Relaxed structures from a DFT study of these cases:
- RuO4 adsorbed on a full inhibitor layer of pivalic acid (bound by tBuCOOH → C5H9O2* + ½ H2; 3.9 per nm²) on bare TiN(100)
- the reaction RuO4 → RuO3* + O* at a full inhibitor layer of pivalic acid (bound by tBuCOOH → C5H9O2* + ½ H2; 3.9 per nm²) on bare TiN(100)
- the reaction [C5H8O2]H* + RuO4 → [C5H8O2]ORuO2(OH)* at a full inhibitor layer of pivalic acid (bound by tBuCOOH → C5H9O2* + ½ H2; 3.9 per nm²) on bare TiN(100)
- RuO4 adsorbed on a full inhibitor layer of pivalic acid (bound by tBuCOOH → C5H9O2* + ½ H2; 3.9 per nm²), less one molecule per cell, on bare TiN(100)

They can include metastable forms and reference structures, such as a clean host or a free molecule. Learned potentials proposed many of the starting structures, and made any amorphous part.

A slab (C35H63N80O18RuTi80), relaxed in r2SCAN+rVV10 with the first 80 atoms held:
277
Lattice="13.3585 0 0 0 13.3585 0 0 0 27.5" pbc="T T F"
N 0 0 6
N 6.679 0 6
Ti 4.676 0.668 6
Ti 11.355 0.668 6
N 2.672 1.336 6
N 9.351 1.336 6
Ti 0.668 2.004 6
Ti 7.347 2.004 6
N 5.343 2.672 6
N 12.023 2.672 6
Ti 3.34 3.34 6
Ti 10.019 3.34 6
N 1.336 4.008 6
N 8.015 4.008 6
Ti 6.011 4.676 6
Ti 12.691 4.676 6
N 4.008 5.343 6
N 10.687 5.343 6
Ti 2.004 6.011 6
Ti 8.683 6.011 6
N 0 6.679 6
N 6.679 6.679 6
Ti 4.676 7.347 6
Ti 11.355 7.347 6
N 2.672 8.015 6
N 9.351 8.015 6
Ti 0.668 8.683 6
Ti 7.347 8.683 6
N 5.343 9.351 6
N 12.023 9.351 6
Ti 3.34 10.019 6
Ti 10.019 10.019 6
N 1.336 10.687 6
N 8.015 10.687 6
Ti 6.011 11.355 6
Ti 12.691 11.355 6
N 4.008 12.023 6
N 10.687 12.023 6
Ti 2.004 12.691 6
Ti 8.683 12.691 6
Ti 0 0 8.112
Ti 6.679 0 8.112
N 4.676 0.668 8.112
N 11.355 0.668 8.112
Ti 2.672 1.336 8.112
Ti 9.351 1.336 8.112
N 0.668 2.004 8.112
N 7.347 2.004 8.112
Ti 5.343 2.672 8.112
Ti 12.023 2.672 8.112
N 3.34 3.34 8.112
N 10.019 3.34 8.112
Ti 1.336 4.008 8.112
Ti 8.015 4.008 8.112
N 6.011 4.676 8.112
N 12.691 4.676 8.112
Ti 4.008 5.343 8.112
Ti 10.687 5.343 8.112
N 2.004 6.011 8.112
N 8.683 6.011 8.112
Ti 0 6.679 8.112
Ti 6.679 6.679 8.112
N 4.676 7.347 8.112
N 11.355 7.347 8.112
Ti 2.672 8.015 8.112
Ti 9.351 8.015 8.112
N 0.668 8.683 8.112
N 7.347 8.683 8.112
Ti 5.343 9.351 8.112
Ti 12.023 9.351 8.112
N 3.34 10.019 8.112
N 10.019 10.019 8.112
Ti 1.336 10.687 8.112
Ti 8.015 10.687 8.112
N 6.011 11.355 8.112
N 12.691 11.355 8.112
Ti 4.008 12.023 8.112
Ti 10.687 12.023 8.112
N 2.004 12.691 8.112
N 8.683 12.691 8.112
N 13.355 0.004 10.238
Ti 11.332 0.649 10.217
Ti 4.686 0.687 10.239
Ti 0.694 2.025 10.225
N 12.018 2.672 10.236
Ti 3.334 3.322 10.224
Ti 9.994 3.355 10.225
Ti 6.03 4.649 10.238
Ti 12.677 4.694 10.222
N 4.011 5.338 10.236
Ti 1.98 5.999 10.223
Ti 8.678 5.998 10.227
N 6.686 6.674 10.248
Ti 11.378 7.347 10.242
Ti 4.698 7.353 10.203
N 2.67 8.009 10.222
N 9.364 8.02 10.244
Ti 0.647 8.687 10.223
Ti 7.346 8.692 10.203
N 5.342 9.356 10.243
Ti 3.329 10.016 10.217
Ti 10.046 10.046 10.239
N 8.027 10.686 10.239
Ti 12.693 11.334 10.236
Ti 6.025 11.352 10.216
N 4.011 12.027 10.241
Ti 2.001 12.696 10.22
Ti 8.677 12.69 10.217
N 6.678 -0.001 10.278
N 2.676 1.332 10.253
N 9.343 1.339 10.25
Ti 7.342 1.999 10.251
N 5.344 2.669 10.279
N 1.33 4.012 10.261
N 8.011 4.002 10.273
N 10.682 5.35 10.272
N 0 6.681 10.252
N 12.022 9.35 10.279
N 1.336 10.688 10.255
N 10.69 12.024 10.27
Ti 0.015 0.004 12.221
Ti 12.026 2.666 12.212
Ti 4.016 5.329 12.221
Ti 2.678 8.021 12.218
Ti 9.379 8.034 12.227
Ti 3.988 12.019 12.226
N 8.684 12.68 12.245
N 4.686 0.631 12.323
N 11.38 0.69 12.283
Ti 9.329 1.346 12.35
N 10.028 3.323 12.308
N 3.32 3.372 12.292
N 12.659 4.661 12.31
N 2.031 6.014 12.283
N 8.674 6.05 12.302
Ti 6.696 6.699 12.336
N 4.652 7.331 12.254
N 0.688 8.655 12.286
N 7.379 8.697 12.261
Ti 5.347 9.374 12.336
N 3.342 10.019 12.334
Ti 8.026 10.663 12.347
N 5.985 11.333 12.295
N 12.692 11.387 12.33
Ti 2.648 1.36 12.374
N 0.655 2.01 12.361
N 7.337 1.994 12.39
Ti 5.338 2.641 12.421
Ti 1.325 4.03 12.392
Ti 8.01 4.015 12.414
N 6.005 4.675 12.353
Ti 10.663 5.339 12.412
Ti 13.35 6.666 12.367
N 11.356 7.352 12.375
Ti 12.061 9.367 12.438
N 10.038 10.023 12.38
Ti 1.349 10.68 12.381
Ti 10.681 12.044 12.399
N 2.002 12.691 12.355
Ti 6.689 13.304 12.426
H 2.567 7.281 14.234
O 9.473 1.09 14.325
O 6.432 7.033 14.338
O 5.401 9.011 14.348
O 7.887 10.843 14.305
O 2.883 1.527 14.353
O 4.906 2.486 14.44
O 8.276 4.319 14.422
O 0.184 6.378 14.36
O 1.175 10.433 14.367
O 1.152 4.363 14.456
O 10.287 5.295 14.466
O 12.495 9.527 14.498
O 10.615 12.53 14.46
O 6.916 12.845 14.477
H 5.08 5.307 14.644
C 5.464 7.786 14.662
H 3.132 8.906 14.829
C 10.272 0.304 14.912
H 12.759 0.464 14.885
H 12.284 2.17 14.909
H 3.309 5.346 14.891
C 3.916 1.912 14.985
C 9.165 5.008 15.003
C 0.613 5.376 15.002
C 0.165 10.03 15.034
C 7.427 11.805 14.992
C 3.015 7.849 15.062
C 4.276 5.664 15.292
H 8.335 7.508 15.373
C 12.359 1.26 15.514
C 4.332 7.195 15.49
H 5.075 13.107 15.71
H 10.29 2.931 15.805
H 2.262 7.773 15.841
H 3.327 12.86 15.879
H 9.987 7.437 16.019
H 13.053 12.355 15.973
C 10.983 0.896 16.121
H 6.686 5.538 16.084
H 4.408 5.123 16.228
C 8.951 7.143 16.195
H 1.428 12.096 16.159
H 13.082 1.448 16.304
H 12.181 3.932 16.256
H 11.966 6.597 16.332
C 4.205 13.33 16.325
C 3.983 1.493 16.441
C 8.832 5.615 16.374
H 8.818 9.864 16.36
H 9.683 11.387 16.37
C 0.399 5.39 16.517
H 6.515 9.703 16.515
C 0.218 10.338 16.536
C 7.529 11.608 16.502
H 1.836 1.291 16.608
H 6.066 2.079 16.629
C 10.299 2.172 16.585
H 0.07 7.507 16.583
H 5.395 11.062 16.63
C 0.448 11.856 16.568
H 0.386 3.255 16.722
H 11.412 10.341 16.658
H 8.185 0.292 16.792
C 7.428 5.207 16.8
H 2.353 9.967 16.78
C 8.834 10.862 16.793
H 9.266 1.985 16.882
H 7.356 4.122 16.886
C 13.062 4.085 16.874
C 12.91 6.599 16.872
C 4.653 7.601 16.945
C 6.373 10.694 16.94
H 2.403 4.674 16.966
H 8.609 7.629 17.112
H 4.539 8.675 17.084
H 11.366 12.318 17.073
H 6.508 0.021 17.228
C 2.665 1.706 17.18
C 5.128 2.18 17.174
H 10.822 5.195 17.171
H 2.191 6.408 17.232
H 5.672 7.323 17.216
C 12.265 9.971 17.222
C 7.495 12.937 17.241
H 4.923 3.247 17.29
C 1.708 5.438 17.304
H 12.142 8.895 17.315
C 1.413 9.736 17.282
H 4.356 12.921 17.323
C 11.097 13.331 17.332
H 2.476 2.761 17.37
H 1.34 8.662 17.437
H 10.835 2.558 17.45
C 9.789 5.195 17.492
H 3.978 7.101 17.637
H 0.404 12.218 17.595
H 7.21 5.641 17.779
H 12.756 4.103 17.923
H 9.534 4.21 17.875
H 12.718 6.627 17.947
H 8.974 10.776 17.873
H 10.15 13.305 17.87
H 11.858 0.366 18.01
H 6.371 10.618 18.029
H 2.708 1.186 18.14
H 5.242 1.746 18.169
H 12.244 10.401 18.225
H 9.691 5.907 18.314
H 1.452 10.203 18.268
H 7.767 12.784 18.287
H 1.487 5.258 18.359
O 3.972 10.039 19.243
O 2.323 12.272 19.364
O 5.085 12.57 19.551
Ru 3.762 11.572 19.969
O 3.665 11.412 21.655

A slab (C35H63N80O18RuTi80), relaxed in r2SCAN+rVV10 with the first 80 atoms held:
277
Lattice="13.3585 0 0 0 13.3585 0 0 0 27.5" pbc="T T F"
N 0 0 6
N 6.679 0 6
Ti 4.676 0.668 6
Ti 11.355 0.668 6
N 2.672 1.336 6
N 9.351 1.336 6
Ti 0.668 2.004 6
Ti 7.347 2.004 6
N 5.343 2.672 6
N 12.023 2.672 6
Ti 3.34 3.34 6
Ti 10.019 3.34 6
N 1.336 4.008 6
N 8.015 4.008 6
Ti 6.011 4.676 6
Ti 12.691 4.676 6
N 4.008 5.343 6
N 10.687 5.343 6
Ti 2.004 6.011 6
Ti 8.683 6.011 6
N 0 6.679 6
N 6.679 6.679 6
Ti 4.676 7.347 6
Ti 11.355 7.347 6
N 2.672 8.015 6
N 9.351 8.015 6
Ti 0.668 8.683 6
Ti 7.347 8.683 6
N 5.343 9.351 6
N 12.023 9.351 6
Ti 3.34 10.019 6
Ti 10.019 10.019 6
N 1.336 10.687 6
N 8.015 10.687 6
Ti 6.011 11.355 6
Ti 12.691 11.355 6
N 4.008 12.023 6
N 10.687 12.023 6
Ti 2.004 12.691 6
Ti 8.683 12.691 6
Ti 0 0 8.112
Ti 6.679 0 8.112
N 4.676 0.668 8.112
N 11.355 0.668 8.112
Ti 2.672 1.336 8.112
Ti 9.351 1.336 8.112
N 0.668 2.004 8.112
N 7.347 2.004 8.112
Ti 5.343 2.672 8.112
Ti 12.023 2.672 8.112
N 3.34 3.34 8.112
N 10.019 3.34 8.112
Ti 1.336 4.008 8.112
Ti 8.015 4.008 8.112
N 6.011 4.676 8.112
N 12.691 4.676 8.112
Ti 4.008 5.343 8.112
Ti 10.687 5.343 8.112
N 2.004 6.011 8.112
N 8.683 6.011 8.112
Ti 0 6.679 8.112
Ti 6.679 6.679 8.112
N 4.676 7.347 8.112
N 11.355 7.347 8.112
Ti 2.672 8.015 8.112
Ti 9.351 8.015 8.112
N 0.668 8.683 8.112
N 7.347 8.683 8.112
Ti 5.343 9.351 8.112
Ti 12.023 9.351 8.112
N 3.34 10.019 8.112
N 10.019 10.019 8.112
Ti 1.336 10.687 8.112
Ti 8.015 10.687 8.112
N 6.011 11.355 8.112
N 12.691 11.355 8.112
Ti 4.008 12.023 8.112
Ti 10.687 12.023 8.112
N 2.004 12.691 8.112
N 8.683 12.691 8.112
N 13.355 0.004 10.238
Ti 11.331 0.65 10.218
Ti 4.685 0.687 10.237
Ti 0.694 2.026 10.227
Ti 7.344 1.999 10.25
N 12.019 2.672 10.237
Ti 3.333 3.322 10.226
Ti 9.994 3.355 10.224
Ti 6.029 4.649 10.238
Ti 12.679 4.693 10.222
N 4.01 5.338 10.235
Ti 1.979 5.997 10.223
Ti 8.679 5.998 10.226
N 6.686 6.674 10.248
Ti 11.376 7.347 10.241
Ti 4.699 7.353 10.204
N 2.67 8.008 10.22
N 9.362 8.02 10.244
Ti 0.646 8.688 10.222
Ti 7.346 8.692 10.204
N 5.341 9.356 10.243
Ti 3.329 10.016 10.217
Ti 10.045 10.046 10.239
N 8.027 10.686 10.24
Ti 12.692 11.336 10.237
Ti 6.025 11.351 10.216
N 4.011 12.027 10.238
Ti 2.001 12.696 10.221
Ti 8.677 12.689 10.217
N 6.678 -0.001 10.277
N 2.675 1.332 10.254
N 9.343 1.339 10.25
N 5.344 2.669 10.278
N 1.33 4.011 10.264
N 8.011 4.002 10.273
N 10.683 5.349 10.272
N -0.001 6.682 10.252
N 12.021 9.35 10.279
N 1.336 10.688 10.255
N 10.69 12.025 10.271
Ti 0.015 0.004 12.223
Ti 12.027 2.666 12.215
Ti 4.016 5.329 12.222
Ti 2.677 8.02 12.216
Ti 9.378 8.034 12.228
Ti 3.988 12.019 12.223
N 8.682 12.68 12.246
N 4.687 0.63 12.319
N 11.38 0.691 12.281
N 10.028 3.324 12.306
N 3.32 3.371 12.298
N 12.66 4.661 12.311
N 2.032 6.014 12.282
N 8.674 6.051 12.3
Ti 6.697 6.7 12.334
N 4.651 7.331 12.252
N 0.687 8.656 12.284
N 7.378 8.696 12.264
Ti 5.347 9.373 12.335
N 3.342 10.018 12.335
Ti 8.024 10.665 12.347
N 5.984 11.334 12.297
N 12.692 11.387 12.332
Ti 9.326 1.347 12.351
Ti 2.65 1.359 12.375
N 0.657 2.01 12.365
N 7.338 1.995 12.389
Ti 5.34 2.641 12.418
Ti 1.324 4.031 12.402
Ti 8.01 4.015 12.415
N 6.006 4.674 12.351
Ti 10.664 5.338 12.413
Ti 13.349 6.668 12.367
N 11.356 7.353 12.374
Ti 12.06 9.369 12.437
N 10.037 10.024 12.383
Ti 1.35 10.678 12.378
Ti 10.68 12.046 12.405
N 2.002 12.69 12.355
Ti 6.687 13.304 12.422
H 2.555 7.274 14.232
O 9.462 1.088 14.317
O 6.421 7.023 14.339
O 7.881 10.851 14.308
O 2.908 1.496 14.357
O 4.92 2.478 14.438
O 8.282 4.319 14.42
O 0.182 6.391 14.353
O 5.397 9.006 14.355
O 1.18 10.422 14.365
O 1.153 4.38 14.461
O 10.291 5.296 14.458
O 12.491 9.534 14.5
O 10.617 12.537 14.458
O 6.894 12.846 14.488
H 5.004 5.318 14.551
C 5.457 7.779 14.662
H 3.124 8.899 14.823
C 10.269 0.312 14.91
H 12.761 0.502 14.896
H 12.272 2.203 14.936
C 3.937 1.897 14.985
C 9.172 5.008 14.999
H 3.266 5.329 14.981
C 0.614 5.395 15.005
C 0.164 10.033 15.032
C 7.413 11.807 14.996
C 3.004 7.843 15.059
C 4.263 5.658 15.281
H 8.334 7.5 15.336
C 12.346 1.286 15.531
C 4.32 7.186 15.485
H 10.275 2.942 15.792
H 2.252 7.765 15.839
H 5.043 13.066 15.824
H 12.973 12.342 15.916
H 9.984 7.447 15.995
H 3.286 12.886 15.958
C 10.964 0.91 16.121
H 6.694 5.519 16.074
H 1.357 12.156 16.077
H 12.175 3.97 16.23
H 4.508 5.109 16.189
C 8.948 7.148 16.167
H 13.055 1.47 16.335
H 11.975 6.652 16.319
C 8.84 5.622 16.366
H 8.812 9.863 16.354
H 9.671 11.39 16.372
C 4.168 13.345 16.409
C 3.995 1.516 16.454
C 0.396 5.422 16.517
H 6.501 9.697 16.498
C 0.214 10.37 16.529
C 7.517 11.601 16.507
C 0.396 11.894 16.515
H 1.843 1.352 16.64
H 6.091 2.076 16.613
C 10.275 2.187 16.577
H 0.091 7.544 16.573
H 5.385 11.056 16.646
H 2.354 10.039 16.739
H 11.413 10.327 16.662
H 8.17 0.286 16.818
H 0.359 3.289 16.762
C 7.439 5.207 16.796
C 8.825 10.858 16.793
H 9.237 2.001 16.859
H 7.381 4.123 16.898
C 13.037 4.128 16.874
C 12.918 6.642 16.861
C 4.641 7.58 16.943
C 6.365 10.681 16.941
H 2.422 4.75 16.968
H 8.598 7.644 17.076
H 4.519 8.654 17.081
H 11.317 12.327 17.075
H 6.494 0.012 17.241
C 2.679 1.809 17.168
C 5.157 2.205 17.159
H 4.967 3.276 17.249
H 10.835 5.238 17.164
H 5.664 7.31 17.207
C 12.275 9.991 17.233
H 2.499 2.877 17.262
C 1.693 5.471 17.326
H 2.139 6.462 17.302
C 1.431 9.812 17.273
C 7.48 12.925 17.257
C 11.068 13.346 17.334
H 12.177 8.916 17.359
H 4.273 12.961 17.425
H 10.801 2.567 17.45
C 9.804 5.224 17.486
H 1.374 8.74 17.457
H 0.342 12.295 17.527
H 3.972 7.063 17.629
H 7.217 5.65 17.771
H 9.571 4.239 17.883
H 12.698 4.163 17.911
H 12.723 6.67 17.936
H 8.967 10.769 17.872
H 10.124 13.341 17.877
H 11.836 0.368 18.01
H 6.384 10.583 18.029
H 2.709 1.391 18.176
H 5.272 1.804 18.168
H 1.477 10.305 18.247
H 12.248 10.453 18.222
H 9.696 5.942 18.303
H 7.762 12.764 18.3
H 1.464 5.224 18.364
O 0.481 0.575 19.331
O 11.84 2.48 19.588
O 1.15 3.236 19.794
Ru 0.024 2.005 20.152
O 13.333 1.727 21.825

A slab (C35H63N80O18RuTi80), relaxed in r2SCAN+rVV10 with the first 80 atoms held:
277
Lattice="13.3585 0 0 0 13.3585 0 0 0 27.5" pbc="T T F"
N 0 0 6
N 6.679 0 6
Ti 4.676 0.668 6
Ti 11.355 0.668 6
N 2.672 1.336 6
N 9.351 1.336 6
Ti 0.668 2.004 6
Ti 7.347 2.004 6
N 5.343 2.672 6
N 12.023 2.672 6
Ti 3.34 3.34 6
Ti 10.019 3.34 6
N 1.336 4.008 6
N 8.015 4.008 6
Ti 6.011 4.676 6
Ti 12.691 4.676 6
N 4.008 5.343 6
N 10.687 5.343 6
Ti 2.004 6.011 6
Ti 8.683 6.011 6
N 0 6.679 6
N 6.679 6.679 6
Ti 4.676 7.347 6
Ti 11.355 7.347 6
N 2.672 8.015 6
N 9.351 8.015 6
Ti 0.668 8.683 6
Ti 7.347 8.683 6
N 5.343 9.351 6
N 12.023 9.351 6
Ti 3.34 10.019 6
Ti 10.019 10.019 6
N 1.336 10.687 6
N 8.015 10.687 6
Ti 6.011 11.355 6
Ti 12.691 11.355 6
N 4.008 12.023 6
N 10.687 12.023 6
Ti 2.004 12.691 6
Ti 8.683 12.691 6
Ti 0 0 8.112
Ti 6.679 0 8.112
N 4.676 0.668 8.112
N 11.355 0.668 8.112
Ti 2.672 1.336 8.112
Ti 9.351 1.336 8.112
N 0.668 2.004 8.112
N 7.347 2.004 8.112
Ti 5.343 2.672 8.112
Ti 12.023 2.672 8.112
N 3.34 3.34 8.112
N 10.019 3.34 8.112
Ti 1.336 4.008 8.112
Ti 8.015 4.008 8.112
N 6.011 4.676 8.112
N 12.691 4.676 8.112
Ti 4.008 5.343 8.112
Ti 10.687 5.343 8.112
N 2.004 6.011 8.112
N 8.683 6.011 8.112
Ti 0 6.679 8.112
Ti 6.679 6.679 8.112
N 4.676 7.347 8.112
N 11.355 7.347 8.112
Ti 2.672 8.015 8.112
Ti 9.351 8.015 8.112
N 0.668 8.683 8.112
N 7.347 8.683 8.112
Ti 5.343 9.351 8.112
Ti 12.023 9.351 8.112
N 3.34 10.019 8.112
N 10.019 10.019 8.112
Ti 1.336 10.687 8.112
Ti 8.015 10.687 8.112
N 6.011 11.355 8.112
N 12.691 11.355 8.112
Ti 4.008 12.023 8.112
Ti 10.687 12.023 8.112
N 2.004 12.691 8.112
N 8.683 12.691 8.112
N 6.666 0.001 10.227
N 13.357 0.003 10.241
Ti 11.354 0.62 10.225
Ti 0.698 1.991 10.22
N 12.016 2.667 10.24
Ti 3.34 3.315 10.223
Ti 9.978 3.339 10.222
N 1.33 4.001 10.249
Ti 6.047 4.655 10.223
Ti 12.681 4.694 10.218
N 4.014 5.334 10.218
Ti 1.974 5.987 10.186
Ti 8.682 6 10.227
N 0.001 6.693 10.248
N 6.695 6.675 10.246
Ti 4.713 7.344 10.183
Ti 11.373 7.35 10.233
N 2.672 8.013 10.206
N 9.366 8.023 10.241
Ti 0.644 8.721 10.24
Ti 7.364 8.701 10.209
N 5.35 9.356 10.227
Ti 3.325 10.072 10.207
Ti 6.012 11.384 10.23
Ti 4.676 0.652 10.27
N 2.673 1.334 10.278
N 9.339 1.325 10.264
Ti 7.316 1.965 10.261
N 5.343 2.669 10.275
N 8.011 3.99 10.27
N 10.684 5.345 10.261
N 12.022 9.363 10.279
Ti 10.051 10.056 10.251
N 1.341 10.693 10.263
N 8.024 10.689 10.27
Ti 12.727 11.353 10.27
N 4.002 12.031 10.284
N 10.683 12.022 10.299
Ti 1.996 12.695 10.286
Ti 8.633 12.692 10.264
N 4.635 0.738 12.242
Ti 12.005 2.682 12.203
Ti 4.02 5.351 12.201
N 2.032 6.024 12.237
N 4.66 7.321 12.221
Ti 2.672 7.99 12.162
Ti 9.365 8.025 12.227
N 3.374 9.912 12.186
N 6.019 11.303 12.248
N 11.377 0.681 12.269
N 0.671 2.05 12.3
N 10.028 3.317 12.285
N 3.33 3.392 12.282
N 6.018 4.678 12.341
N 12.664 4.662 12.305
N 8.684 6.042 12.313
Ti 6.701 6.675 12.336
Ti 13.355 6.668 12.349
N 0.71 8.68 12.317
N 7.38 8.682 12.266
Ti 5.376 9.31 12.296
N 1.965 12.712 12.28
N 8.647 12.677 12.314
Ti 9.282 1.319 12.362
N 7.319 1.978 12.406
Ti 5.369 2.704 12.422
Ti 1.332 4.043 12.355
Ti 8.043 4.023 12.405
Ti 10.681 5.34 12.387
N 11.362 7.344 12.351
Ti 12.043 9.353 12.434
N 10.023 10.027 12.389
Ti 8.04 10.684 12.439
N 12.702 11.354 12.354
Ti 10.664 12.036 12.452
Ti 13.306 0.024 12.564
Ti 2.682 1.377 12.577
Ti 4.003 12.023 12.716
Ti 1.453 10.67 12.812
Ti 6.466 13.197 13.026
O 2.907 11.211 14.046
O 5.144 12.662 14.113
H 3.302 5.846 14.198
O 0.167 0.121 14.317
O 9.617 1.177 14.299
O 0.258 6.404 14.331
O 5.344 8.908 14.273
O 8.369 4.228 14.4
O 1.206 4.378 14.376
O 10.372 5.217 14.44
O 6.372 6.936 14.365
H 2.619 8.023 14.425
Ru 2.042 12.906 14.433
O 5.076 2.665 14.458
O 12.105 9.363 14.496
O 7.763 10.685 14.457
O 10.482 12.48 14.471
O 2.952 2 14.558
C 5.426 7.719 14.681
O 0.847 10.077 14.68
H 4.869 5.185 14.835
C 0.634 5.358 14.936
C 10.056 0.201 14.979
C 9.281 4.871 14.995
O 7.383 12.803 14.984
C 4.021 2.366 15.12
C 3.977 5.768 15.061
C 13.1 9.747 15.186
C 7.38 11.58 15.289
C 3.07 8.069 15.427
C 4.301 7.183 15.552
H 8.329 7.275 15.596
H 3.273 9.117 15.629
H 5.005 10.427 15.552
H 3.39 5.219 15.785
H 11.995 3.945 15.858
H 10.042 7.248 16.031
H 12.478 12.035 15.994
O 2.617 12.9 16.04
H 6.864 5.272 16.057
H 2.281 7.721 16.091
H 11.403 2.123 16.23
H 0.151 3.093 16.18
H 11.864 6.466 16.159
H 7.15 8.977 16.185
H 4.883 0.31 16.348
H 9.071 2.34 16.335
C 9.052 6.901 16.322
H 12.299 0.62 16.401
C 0.266 5.242 16.406
C 8.98 5.37 16.412
C 10.102 0.446 16.477
C 12.874 3.917 16.502
H 13.318 7.346 16.528
C 5.284 10.939 16.461
H 4.787 11.901 16.461
H 8.007 0.973 16.569
H 6.131 1.532 16.578
H 5.51 3.981 16.597
H 10.801 9.857 16.583
C 6.812 11.071 16.643
H 0.764 11.837 16.584
C 11.426 1.169 16.746
C 4.124 2.327 16.656
C 12.962 10.018 16.693
H 1.94 2.319 16.775
C 7.584 4.931 16.795
C 12.77 6.441 16.758
C 13.087 11.551 16.751
C 5.143 1.206 16.9
C 8.965 1.392 16.857
H 7.528 3.845 16.856
H 9.195 11.896 16.903
C 4.773 7.193 17.014
C 7.407 9.701 16.953
H 8.497 9.745 17.017
H 2.134 4.383 17.073
H 5.696 6.633 17.142
H 1.72 9.85 17.13
H 10.918 11.923 17.12
C 11.618 9.536 17.229
C 10.023 12.504 17.246
C 4.745 3.591 17.251
C 1.464 5.189 17.345
H 8.806 7.331 17.296
H 4.939 8.218 17.343
H 11.576 8.453 17.299
H 4.908 10.376 17.322
C 2.799 2.014 17.367
H 10.939 5.205 17.355
H 2.009 6.132 17.367
H 12.551 3.733 17.526
H 4.018 4.371 17.455
C 9.928 4.866 17.499
H 2.691 0.95 17.552
H 9.927 3.779 17.569
C 0.773 9.524 17.557
H 7.016 13.037 17.593
H 4.009 6.749 17.653
H 0.795 8.449 17.718
H 12.798 11.9 17.744
H 11.522 1.358 17.819
H 7.324 5.338 17.775
H 12.52 6.443 17.821
H 8.978 1.568 17.936
H 7.025 9.35 17.915
C 6.997 11.988 17.863
H 5.163 0.982 17.968
H 5.21 3.329 18.204
H 11.454 9.944 18.229
H 2.769 2.54 18.324
H 9.891 12.711 18.31
H 1.103 4.989 18.357
H 7.898 11.755 18.423
H 9.574 5.262 18.455
H 0.674 9.996 18.538
H 6.148 11.836 18.533
